Relaxed structures from a DFT study of GaN (P63mc); wurtzite structure, under a constant hydrostatic pressure of 4 GPa, in tension along [2-1-10]

They can include metastable forms, forms that only their symmetry keeps from distorting, and reference structures, such as a clean host or a free molecule. Many lattices were held, and may come from another functional.

The crystal (GaN), relaxed in r2SCAN with its tensile strain held at 1% and its other strains free, under a hydrostatic pressure of 4 GPa:
{"group": "Cmc2_1", "cell": {"a": 3.198, "b": 5.465, "c": 5.15}, "sites": [["Ga", "4a", 0, 0.1674, 0.0002], ["N", "4a", 0, 0.1678, 0.6228]]}

The crystal (GaN), relaxed in r2SCAN with its tensile strain held at 2.5% and its other strains free, under a hydrostatic pressure of 4 GPa:
{"group": "Cmc2_1", "cell": {"a": 3.246, "b": 5.437, "c": 5.134}, "sites": [["Ga", "4a", 0, 0.1677, 0.4991], ["N", "4a", 0, 0.1701, 0.8779]]}

The crystal (GaN), relaxed in r2SCAN with its tensile strain held at 5% and its other strains free, under a hydrostatic pressure of 4 GPa:
{"group": "Cmc2_1", "cell": {"a": 3.325, "b": 5.388, "c": 5.111}, "sites": [["Ga", "4a", 0, 0.1681, 0.0019], ["N", "4a", 0, 0.1739, 0.6211]]}

The crystal (GaN), relaxed in r2SCAN with its tensile strain held at 7.5% and its other strains free, under a hydrostatic pressure of 4 GPa:
{"group": "Cmc2_1", "cell": {"a": 3.404, "b": 5.337, "c": 5.087}, "sites": [["Ga", "4a", 0, 0.1684, 0.0028], ["N", "4a", 0, 0.1779, 0.6202]]}

The crystal (GaN), relaxed in r2SCAN with its tensile strain held at 10% and its other strains free, under a hydrostatic pressure of 4 GPa:
{"group": "Cmc2_1", "cell": {"a": 3.483, "b": 5.283, "c": 5.062}, "sites": [["Ga", "4a", 0, 0.1694, 0.0036], ["N", "4a", 0, 0.1815, 0.6194]]}

The crystal (GaN), relaxed in r2SCAN with its tensile strain held at 12.5% and its other strains free, under a hydrostatic pressure of 4 GPa:
{"group": "Cmc2_1", "cell": {"a": 3.562, "b": 5.227, "c": 5.039}, "sites": [["Ga", "4a", 0, 0.1697, 0.4957], ["N", "4a", 0, 0.1855, 0.8813]]}

The crystal (GaN), relaxed in r2SCAN with its tensile strain held at 15% and its other strains free, under a hydrostatic pressure of 4 GPa:
{"group": "Cmc2_1", "cell": {"a": 3.642, "b": 5.17, "c": 5.01}, "sites": [["Ga", "4a", 0, 0.17, 0.4949], ["N", "4a", 0, 0.1897, 0.8821]]}

The crystal (GaN), relaxed in r2SCAN with its tensile strain held at 17.5% and its other strains free, under a hydrostatic pressure of 4 GPa:
{"group": "Cmc2_1", "cell": {"a": 3.721, "b": 5.114, "c": 4.978}, "sites": [["Ga", "4a", 0, 0.1697, 0.006], ["N", "4a", 0, 0.1945, 0.617]]}

The crystal (GaN), relaxed in r2SCAN with its tensile strain held at 20% and its other strains free, under a hydrostatic pressure of 4 GPa:
{"group": "Cmc2_1", "cell": {"a": 3.8, "b": 5.048, "c": 4.946}, "sites": [["Ga", "4a", 0, 0.1712, 0.0068], ["N", "4a", 0, 0.1983, 0.6162]]}

The crystal (GaN), relaxed in r2SCAN with its tensile strain held at 25% and its other strains free, under a hydrostatic pressure of 4 GPa:
{"group": "Cmc2_1", "cell": {"a": 3.958, "b": 4.851, "c": 4.882}, "sites": [["Ga", "4a", 0, 0.1767, 0.4914], ["N", "4a", 0, 0.2093, 0.8856]]}

The crystal (GaN), relaxed in r2SCAN with its tensile strain held at 22.5% and its other strains free, under a hydrostatic pressure of 4 GPa:
{"group": "Cmc2_1", "cell": {"a": 3.879, "b": 4.958, "c": 4.916}, "sites": [["Ga", "4a", 0, 0.1731, 0.0075], ["N", "4a", 0, 0.2038, 0.6155]]}

The crystal (GaN), relaxed in r2SCAN with its tensile strain held at 26.25% and its other strains free, under a hydrostatic pressure of 4 GPa:
{"group": "Cmc2_1", "cell": {"a": 3.998, "b": 4.777, "c": 4.861}, "sites": [["Ga", "4a", 0, 0.1795, 0.4907], ["N", "4a", 0, 0.2132, 0.8863]]}

The crystal (GaN), relaxed in r2SCAN with its tensile strain held at 23.81% and its other strains free, under a hydrostatic pressure of 4 GPa:
{"group": "Cmc2_1", "cell": {"a": 3.921, "b": 4.907, "c": 4.897}, "sites": [["Ga", "4a", 0, 0.1748, 0.0081], ["N", "4a", 0, 0.2064, 0.6149]]}

The crystal (GaN), relaxed in PBEsol with its tensile strain held at 1% and its other strains free, under a hydrostatic pressure of 4 GPa:
{"group": "Cmc2_1", "cell": {"a": 3.196, "b": 5.461, "c": 5.146}, "sites": [["Ga", "4a", 0, 0.3329, 0.9998], ["N", "4a", 0, 0.3319, 0.3772]]}

The crystal (GaN), relaxed in PBEsol with its tensile strain held at 2.5% and its other strains free, under a hydrostatic pressure of 4 GPa:
{"group": "Cmc2_1", "cell": {"a": 3.243, "b": 5.431, "c": 5.132}, "sites": [["Ga", "4a", 0, 0.1676, 0.0009], ["N", "4a", 0, 0.1703, 0.6221]]}

The crystal (GaN), relaxed in PBEsol with its tensile strain held at 5% and its other strains free, under a hydrostatic pressure of 4 GPa:
{"group": "Cmc2_1", "cell": {"a": 3.322, "b": 5.382, "c": 5.107}, "sites": [["Ga", "4a", 0, 0.3318, 0.5019], ["N", "4a", 0, 0.3259, 0.1211]]}

The crystal (GaN), relaxed in PBEsol with its tensile strain held at 7.5% and its other strains free, under a hydrostatic pressure of 4 GPa:
{"group": "Cmc2_1", "cell": {"a": 3.401, "b": 5.328, "c": 5.084}, "sites": [["Ga", "4a", 0, 0.1689, 0.0028], ["N", "4a", 0, 0.178, 0.6202]]}

The crystal (GaN), relaxed in PBEsol with its tensile strain held at 10% and its other strains free, under a hydrostatic pressure of 4 GPa:
{"group": "Cmc2_1", "cell": {"a": 3.48, "b": 5.276, "c": 5.058}, "sites": [["Ga", "4a", 0, 0.3307, 0.5037], ["N", "4a", 0, 0.3179, 0.1193]]}

The crystal (GaN), relaxed in PBEsol with its tensile strain held at 12.5% and its other strains free, under a hydrostatic pressure of 4 GPa:
{"group": "Cmc2_1", "cell": {"a": 3.559, "b": 5.219, "c": 5.031}, "sites": [["Ga", "4a", 0, 0.1692, 0.0046], ["N", "4a", 0, 0.1866, 0.6184]]}

The crystal (GaN), relaxed in PBEsol with its tensile strain held at 15% and its other strains free, under a hydrostatic pressure of 4 GPa:
{"group": "Cmc2_1", "cell": {"a": 3.639, "b": 5.16, "c": 5.003}, "sites": [["Ga", "4a", 0, 0.3303, 0.5053], ["N", "4a", 0, 0.3091, 0.1177]]}

The crystal (GaN), relaxed in PBEsol with its tensile strain held at 17.5% and its other strains free, under a hydrostatic pressure of 4 GPa:
{"group": "Cmc2_1", "cell": {"a": 3.718, "b": 5.096, "c": 4.974}, "sites": [["Ga", "4a", 0, 0.3294, 0.9939], ["N", "4a", 0, 0.3048, 0.3831]]}

The crystal (GaN), relaxed in PBEsol with its tensile strain held at 20% and its other strains free, under a hydrostatic pressure of 4 GPa:
{"group": "Cmc2_1", "cell": {"a": 3.797, "b": 5.025, "c": 4.942}, "sites": [["Ga", "4a", 0, 0.3283, 0.507], ["N", "4a", 0, 0.3002, 0.116]]}

The crystal (GaN), relaxed in PBEsol with its tensile strain held at 25% and its other strains free, under a hydrostatic pressure of 4 GPa:
{"group": "Cmc2_1", "cell": {"a": 3.955, "b": 4.78, "c": 4.869}, "sites": [["Ga", "4a", 0, 0.32, 0.5093], ["N", "4a", 0, 0.2865, 0.1137]]}

The crystal (GaN), relaxed in PBEsol with its tensile strain held at 23.75% and its other strains free, under a hydrostatic pressure of 4 GPa:
{"group": "Cmc2_1", "cell": {"a": 3.915, "b": 4.869, "c": 4.885}, "sites": [["Ga", "4a", 0, 0.176, 0.0088], ["N", "4a", 0, 0.2094, 0.6142]]}

The crystal (GaN), relaxed in PBEsol with its tensile strain held at 22.5% and its other strains free, under a hydrostatic pressure of 4 GPa:
{"group": "Cmc2_1", "cell": {"a": 3.876, "b": 4.923, "c": 4.908}, "sites": [["Ga", "4a", 0, 0.3258, 0.992], ["N", "4a", 0, 0.2938, 0.385]]}

The crystal (GaN), relaxed in PBEsol with its tensile strain held at 24.37% and its other strains free, under a hydrostatic pressure of 4 GPa:
{"group": "Cmc2_1", "cell": {"a": 3.935, "b": 4.829, "c": 4.877}, "sites": [["Ga", "4a", 0, 0.3225, 0.991], ["N", "4a", 0, 0.2887, 0.386]]}

The crystal (GaN), relaxed in RPBE with its tensile strain held at 1% and its other strains free, under a hydrostatic pressure of 4 GPa:
{"group": "Cmc2_1", "cell": {"a": 3.252, "b": 5.559, "c": 5.236}, "sites": [["Ga", "4a", 0, 0.333, 0.5003], ["N", "4a", 0, 0.3319, 0.1227]]}

The crystal (GaN), relaxed in RPBE with its tensile strain held at 2.5% and its other strains free, under a hydrostatic pressure of 4 GPa:
{"group": "Cmc2_1", "cell": {"a": 3.301, "b": 5.531, "c": 5.221}, "sites": [["Ga", "4a", 0, 0.3326, 0.5009], ["N", "4a", 0, 0.3299, 0.1221]]}

The crystal (GaN), relaxed in RPBE with its tensile strain held at 5% and its other strains free, under a hydrostatic pressure of 4 GPa:
{"group": "Cmc2_1", "cell": {"a": 3.381, "b": 5.485, "c": 5.2}, "sites": [["Ga", "4a", 0, 0.3321, 0.5018], ["N", "4a", 0, 0.3264, 0.1212]]}

The crystal (GaN), relaxed in RPBE with its tensile strain held at 7.5% and its other strains free, under a hydrostatic pressure of 4 GPa:
{"group": "Cmc2_1", "cell": {"a": 3.462, "b": 5.437, "c": 5.175}, "sites": [["Ga", "4a", 0, 0.3318, 0.9974], ["N", "4a", 0, 0.3229, 0.3796]]}

The crystal (GaN), relaxed in RPBE with its tensile strain held at 10% and its other strains free, under a hydrostatic pressure of 4 GPa:
{"group": "Cmc2_1", "cell": {"a": 3.542, "b": 5.388, "c": 5.154}, "sites": [["Ga", "4a", 0, 0.3319, 0.5033], ["N", "4a", 0, 0.319, 0.1197]]}

The crystal (GaN), relaxed in RPBE with its tensile strain held at 12.5% and its other strains free, under a hydrostatic pressure of 4 GPa:
{"group": "Cmc2_1", "cell": {"a": 3.623, "b": 5.336, "c": 5.128}, "sites": [["Ga", "4a", 0, 0.3318, 0.5039], ["N", "4a", 0, 0.3154, 0.1191]]}

The crystal (GaN), relaxed in RPBE with its tensile strain held at 15% and its other strains free, under a hydrostatic pressure of 4 GPa:
{"group": "Cmc2_1", "cell": {"a": 3.703, "b": 5.283, "c": 5.105}, "sites": [["Ga", "4a", 0, 0.3319, 0.9956], ["N", "4a", 0, 0.3114, 0.3814]]}

The crystal (GaN), relaxed in RPBE with its tensile strain held at 17.5% and its other strains free, under a hydrostatic pressure of 4 GPa:
{"group": "Cmc2_1", "cell": {"a": 3.784, "b": 5.228, "c": 5.08}, "sites": [["Ga", "4a", 0, 0.3319, 0.5049], ["N", "4a", 0, 0.3075, 0.1181]]}

The crystal (GaN), relaxed in RPBE with its tensile strain held at 20% and its other strains free, under a hydrostatic pressure of 4 GPa:
{"group": "Cmc2_1", "cell": {"a": 3.864, "b": 5.169, "c": 5.055}, "sites": [["Ga", "4a", 0, 0.3317, 0.5053], ["N", "4a", 0, 0.3035, 0.1177]]}

The crystal (GaN), relaxed in RPBE with its tensile strain held at 22.5% and its other strains free, under a hydrostatic pressure of 4 GPa:
{"group": "Cmc2_1", "cell": {"a": 3.945, "b": 5.102, "c": 5.03}, "sites": [["Ga", "4a", 0, 0.331, 0.9943], ["N", "4a", 0, 0.2995, 0.3827]]}

The crystal (GaN), relaxed in RPBE with its tensile strain held at 27.5% and its other strains free, under a hydrostatic pressure of 4 GPa:
{"group": "Cmc2_1", "cell": {"a": 4.106, "b": 4.904, "c": 4.976}, "sites": [["Ga", "4a", 0, 0.3259, 0.5069], ["N", "4a", 0, 0.2889, 0.1161]]}

The crystal (GaN), relaxed in RPBE with its tensile strain held at 25% and its other strains free, under a hydrostatic pressure of 4 GPa:
{"group": "Cmc2_1", "cell": {"a": 4.025, "b": 5.009, "c": 5.004}, "sites": [["Ga", "4a", 0, 0.329, 0.5062], ["N", "4a", 0, 0.2941, 0.1168]]}
